Relaxed crystal structures

Li2MgTiO4 (P4/nmm), relaxed in r2SCAN:
{"group": "P4/nmm", "origin": 2, "cell": {"a": 4.039, "c": 8.616}, "sites": [["Li", "2a", 0.75, 0.25, 0], ["Li", "2c", 0.25, 0.25, 0.7839], ["Mg", "2b", 0.75, 0.25, 0.5], ["Ti", "2c", 0.25, 0.25, 0.2316], ["O", "2c", 0.25, 0.25, 0.0243], ["O", "2c", 0.25, 0.25, 0.4732], ["O", "4f", 0.75, 0.25, 0.25]]}

Li2MgTiO4 (Aem2), relaxed in r2SCAN:
{"group": "Aem2", "cell": {"a": 8.613, "b": 5.717, "c": 5.718}, "sites": [["Li", "4a", 0, 0, 0], ["Li", "4c", 0.2157, 0.25, 0.2485], ["Mg", "4b", 0.5, 0, 0.0017], ["Ti", "4c", 0.2317, 0.25, 0.7421], ["O", "4c", 0.0243, 0.25, 0.7514], ["O", "4c", 0.4731, 0.25, 0.7524], ["O", "8d", 0.2501, 0.0017, 0.5026]]}

Li2TiO3 (P4/nmm), relaxed in r2SCAN:
{"group": "P4/nmm", "origin": 2, "cell": {"a": 3.733, "c": 9.867}, "sites": [["Li", "2a", 0.75, 0.25, 0], ["Li", "2c", 0.25, 0.25, 0.6503], ["Ti", "2c", 0.25, 0.25, 0.253], ["O", "2c", 0.25, 0.25, 0.0727], ["O", "4f", 0.75, 0.25, 0.3046]]}

Li2MgTiO4 (I4/mmm), relaxed in r2SCAN:
{"group": "I4/mmm", "cell": {"a": 4.156, "c": 7.938}, "sites": [["Li", "4d", 0, 0.5, 0.25], ["Mg", "2a", 0, 0, 0], ["Ti", "2b", 0, 0, 0.5], ["O", "4c", 0, 0.5, 0], ["O", "4e", 0, 0, 0.265]]}

Li2ZnTiO4 (P4/nmm), relaxed in r2SCAN:
{"group": "P4/nmm", "origin": 2, "cell": {"a": 4.032, "c": 8.846}, "sites": [["Li", "2a", 0.75, 0.25, 0], ["Li", "2c", 0.25, 0.25, 0.7886], ["Zn", "2b", 0.75, 0.25, 0.5], ["Ti", "2c", 0.25, 0.25, 0.2259], ["O", "2c", 0.25, 0.25, 0.0247], ["O", "2c", 0.25, 0.25, 0.466], ["O", "4f", 0.75, 0.25, 0.2429]]}

Li2MgTiO4 (P2/c), relaxed in r2SCAN:
{"group": "P2/c", "cell": {"a": 5.718, "b": 5.736, "c": 5.17, "beta": 123.09}, "sites": [["Ti", "2e", 0, 0.8599, 0.25], ["Li", "2e", 0, 0.3739, 0.25], ["Li", "2f", 0.5, 0.8753, 0.25], ["Mg", "2f", 0.5, 0.3793, 0.25], ["O", "4g", 0.7776, 0.882, 0.7941], ["O", "4g", 0.2555, 0.365, 0.7766]]}
